Relaxed point defects in Ti2CN (R-3m)

Each is one defect in a periodic cell, named by the atoms that it adds and removes. Nearby atoms may have rearranged, and its site needn't be the most stable one. Unless it was free, the lattice is the bulk crystal's, which may come from another functional.

Cu in place of one Ti atom (C25CuN25Ti49), relaxed in PBEsol:
100
Lattice="-7.5042 -4.3326 4.9135 0 8.6651 4.9135 -7.5042 4.3326 -4.9135" pbc="T T T"
C -7.502 4.334 -4.91
N -9.056 3.437 -2.52
N -5.947 3.436 -2.521
N -7.502 6.129 -2.521
Ti -11.998 1.738 -1.224
Ti -3.006 1.738 -1.224
Ti -8.986 1.762 -1.229
Ti -6.017 1.762 -1.229
Ti -10.472 4.334 -1.229
Ti -4.532 4.334 -1.229
Ti -8.987 6.906 -1.229
Ti -6.016 6.906 -1.229
Ti -7.502 9.525 -1.224
Cu -7.502 4.334 -0.817
C -12.003 0.004 -0.005
C -9.003 0.003 -0.004
C -6 0.003 -0.004
C -3 0.004 -0.005
C -7.502 2.539 0.035
C -10.498 2.604 -0.003
C -4.506 2.604 -0.003
C -9.056 5.231 0.035
C -5.948 5.231 0.035
C -7.502 7.794 -0.003
Ti -13.523 0.857 1.245
Ti -10.507 0.864 1.22
Ti -7.502 0.852 1.229
Ti -4.496 0.864 1.22
Ti -1.48 0.857 1.245
Ti -12.01 3.466 1.22
Ti -9.006 3.465 1.218
Ti -5.997 3.465 1.218
Ti -2.994 3.466 1.22
Ti -10.517 6.075 1.229
Ti -7.502 6.071 1.218
Ti -4.486 6.075 1.229
Ti -9.004 8.672 1.22
Ti -5.999 8.672 1.22
Ti -7.502 11.287 1.245
N -7.502 4.334 2.446
N -10.502 -0.867 2.454
N -7.502 -0.865 2.452
N -4.501 -0.867 2.454
N -12.013 1.729 2.458
N -9.009 1.733 2.458
N -5.994 1.733 2.458
N -2.991 1.729 2.458
N -13.506 4.336 2.454
N -10.508 4.329 2.458
N -4.496 4.329 2.458
N -1.497 4.336 2.454
N -12.004 6.933 2.452
N -9 6.94 2.458
N -6.003 6.94 2.458
N -2.999 6.933 2.452
N -10.506 9.533 2.454
N -7.502 9.543 2.458
N -4.497 9.533 2.454
Ti -7.502 -2.6 3.694
Ti -9.008 0.002 3.69
Ti -5.995 0.002 3.69
Ti -10.513 2.595 3.693
Ti -7.502 2.605 3.683
Ti -4.491 2.595 3.693
Ti -12.006 5.195 3.69
Ti -8.999 5.199 3.683
Ti -6.004 5.199 3.683
Ti -2.997 5.195 3.69
Ti -13.507 7.801 3.694
Ti -10.5 7.804 3.69
Ti -7.502 7.811 3.694
Ti -4.504 7.804 3.69
Ti -1.496 7.801 3.695
C -9.005 -1.732 4.909
C -5.999 -1.732 4.909
C -10.504 0.866 4.909
C -7.502 0.875 4.904
C -4.499 0.867 4.909
C -12.006 3.467 4.909
C -9.001 3.468 4.907
C -6.002 3.468 4.907
C -2.998 3.468 4.909
C -13.506 6.065 4.909
C -10.498 6.064 4.904
C -7.502 6.065 4.907
C -4.506 6.064 4.904
C -1.497 6.065 4.909
Ti -7.502 -0.845 6.119
Ti -8.997 1.742 6.131
Ti -6.006 1.742 6.131
Ti -10.494 4.335 6.131
Ti -7.502 4.334 6.13
Ti -4.509 4.335 6.131
Ti -11.986 6.923 6.119
Ti -8.998 6.925 6.131
Ti -6.005 6.925 6.131
Ti -3.017 6.923 6.12
N -7.502 2.604 7.369
N -9 5.199 7.369
N -6.004 5.199 7.369

Cu in place of one C atom (C24CuN25Ti50), relaxed in PBEsol:
100
Lattice="-7.5042 -4.3326 4.9135 0 8.6651 4.9135 -7.5042 4.3326 -4.9135" pbc="T T T"
N -9.009 3.464 -2.445
N -5.994 3.463 -2.444
N -7.502 6.075 -2.444
Ti -12.021 1.725 -1.215
Ti -9.019 1.741 -1.204
Ti -5.985 1.74 -1.204
Ti -2.983 1.725 -1.215
Ti -10.506 4.317 -1.204
Ti -7.502 4.334 -1.229
Ti -4.497 4.317 -1.204
Ti -8.989 6.945 -1.204
Ti -6.014 6.944 -1.204
Ti -7.502 9.552 -1.215
Cu -15.005 0.001 0.001
C -12.006 0.001 0.001
C -9 0.001 0.001
C -6.003 0.001 0.001
C -2.997 0.001 0.001
C -13.506 2.599 0.001
C -10.504 2.601 0.009
C -7.502 2.604 0.007
C -4.5 2.601 0.009
C -12.003 5.203 0.001
C -9 5.199 0.007
C -6.004 5.198 0.007
C -10.505 7.798 0.001
C -7.502 7.8 0.009
C -9.001 10.402 0.001
Ti -10.483 0.865 1.214
Ti -7.502 0.86 1.225
Ti -4.521 0.865 1.214
Ti -11.996 3.487 1.214
Ti -8.999 3.469 1.226
Ti -6.004 3.469 1.226
Ti -3.007 3.487 1.214
Ti -10.511 6.071 1.225
Ti -7.502 6.063 1.226
Ti -4.493 6.071 1.225
Ti -9.015 8.65 1.214
Ti -5.988 8.65 1.214
Ti -13.368 0.947 1.354
Ti -1.635 0.947 1.354
Ti -7.502 11.108 1.354
N -7.502 -0.836 2.435
N -11.979 6.919 2.435
N -3.025 6.918 2.434
N -10.504 -0.866 2.458
N -4.5 -0.865 2.458
N -11.979 1.749 2.481
N -9 1.739 2.458
N -6.004 1.74 2.458
N -3.025 1.749 2.481
N -13.506 4.334 2.458
N -10.498 4.334 2.458
N -7.502 4.334 2.458
N -4.506 4.334 2.458
N -1.498 4.334 2.458
N -9 6.928 2.458
N -6.004 6.928 2.458
N -10.503 9.534 2.458
N -7.502 9.503 2.481
N -4.5 9.533 2.458
Ti -7.501 -2.44 3.562
Ti -13.368 7.722 3.561
Ti -1.635 7.721 3.561
Ti -9.015 0.018 3.702
Ti -5.988 0.018 3.702
Ti -10.51 2.597 3.691
Ti -7.502 2.605 3.689
Ti -4.493 2.597 3.69
Ti -11.996 5.181 3.702
Ti -8.999 5.199 3.689
Ti -6.004 5.199 3.689
Ti -3.007 5.181 3.702
Ti -10.482 7.803 3.702
Ti -7.502 7.808 3.691
Ti -4.521 7.803 3.702
C -9.001 -1.734 4.915
C -10.505 0.87 4.914
C -7.502 0.868 4.907
C -12.003 3.465 4.914
C -9 3.469 4.908
C -6.004 3.469 4.908
C -13.507 6.069 4.915
C -10.504 6.067 4.907
C -7.502 6.063 4.908
C -4.5 6.067 4.907
Ti -7.502 -0.884 6.13
Ti -8.989 1.723 6.12
Ti -6.014 1.723 6.12
Ti -7.502 4.334 6.144
Ti -10.506 4.351 6.12
Ti -4.497 4.351 6.12
Ti -12.021 6.943 6.13
Ti -9.019 6.927 6.12
Ti -5.984 6.927 6.12
Ti -2.983 6.943 6.13
N -7.502 2.593 7.36
N -9.009 5.204 7.36
N -5.994 5.204 7.36

Cu in place of one N atom (C25CuN24Ti50), relaxed in PBEsol:
100
Lattice="-7.5042 -4.3326 4.9135 0 8.6651 4.9135 -7.5042 4.3326 -4.9135" pbc="T T T"
N -9 3.469 -2.458
N -6.009 3.469 -2.458
N -7.504 6.06 -2.458
Ti -12.008 1.732 -1.226
Ti -8.995 1.723 -1.235
Ti -6.013 1.723 -1.235
Ti -3.001 1.732 -1.226
Ti -10.509 4.346 -1.235
Ti -7.504 4.333 -1.194
Ti -4.499 4.346 -1.235
Ti -9.018 6.928 -1.235
Ti -5.99 6.928 -1.235
Ti -7.504 9.533 -1.226
C -12.019 0 0
C -9.006 0 0
C -6.002 0 0
C -2.99 0 0
C 0 0 0
C -10.538 2.581 -0.023
C -7.504 2.596 0.001
C -4.471 2.581 -0.023
C -1.495 2.589 0
C -9.008 5.201 0.001
C -6 5.201 0.001
C -3.001 5.198 0
C -7.504 7.835 -0.023
C -4.503 7.8 0
C -6.009 10.408 0
Ti -9.145 3.385 1.134
Ti -5.863 3.385 1.134
Ti -7.504 6.228 1.134
Ti -10.516 0.845 1.232
Ti -4.493 0.845 1.232
Ti -13.512 0.864 1.219
Ti -7.504 0.883 1.22
Ti -1.497 0.864 1.219
Ti -12.03 3.468 1.232
Ti -2.978 3.468 1.232
Ti -10.492 6.057 1.22
Ti -4.517 6.057 1.22
Ti -9.019 8.684 1.232
Ti -5.99 8.684 1.232
Ti -7.504 11.269 1.219
N -10.506 -0.867 2.457
N -7.504 -0.875 2.459
N -4.502 -0.867 2.457
N -12.014 1.729 2.455
N -9.013 1.719 2.457
N -5.995 1.719 2.457
N -2.995 1.729 2.455
N -13.508 4.333 2.457
N -10.523 4.333 2.457
Cu -7.504 4.333 2.457
N -4.486 4.333 2.457
N -1.5 4.333 2.457
N -12.014 6.936 2.459
N -9.013 6.946 2.457
N -5.995 6.946 2.457
N -2.995 6.936 2.459
N -10.506 9.532 2.457
N -7.504 9.54 2.455
N -4.502 9.532 2.457
Ti -7.504 -2.604 3.695
Ti -9.019 -0.019 3.682
Ti -5.99 -0.019 3.682
Ti -10.492 2.608 3.694
Ti -4.517 2.608 3.694
Ti -12.03 5.197 3.682
Ti -2.978 5.197 3.682
Ti -13.512 7.801 3.695
Ti -10.516 7.82 3.682
Ti -7.504 7.782 3.694
Ti -4.493 7.82 3.682
Ti -1.497 7.801 3.695
Ti -7.504 2.438 3.78
Ti -9.145 5.28 3.78
Ti -5.863 5.28 3.78
C -6.009 -1.743 4.914
C -7.504 0.83 4.937
C -4.503 0.865 4.914
C -9.008 3.464 4.912
C -6 3.464 4.912
C -3.001 3.467 4.914
C -10.538 6.084 4.937
C -7.504 6.07 4.912
C -4.471 6.084 4.937
C -1.495 6.076 4.914
Ti -7.504 -0.868 6.14
Ti -9.018 1.737 6.149
Ti -5.99 1.737 6.149
Ti -10.509 4.319 6.149
Ti -7.504 4.333 6.108
Ti -4.499 4.319 6.149
Ti -12.008 6.933 6.14
Ti -8.995 6.942 6.149
Ti -6.013 6.942 6.149
Ti -3.001 6.933 6.14
N -7.504 2.606 7.371
N -9 5.196 7.371
N -6.009 5.196 7.371
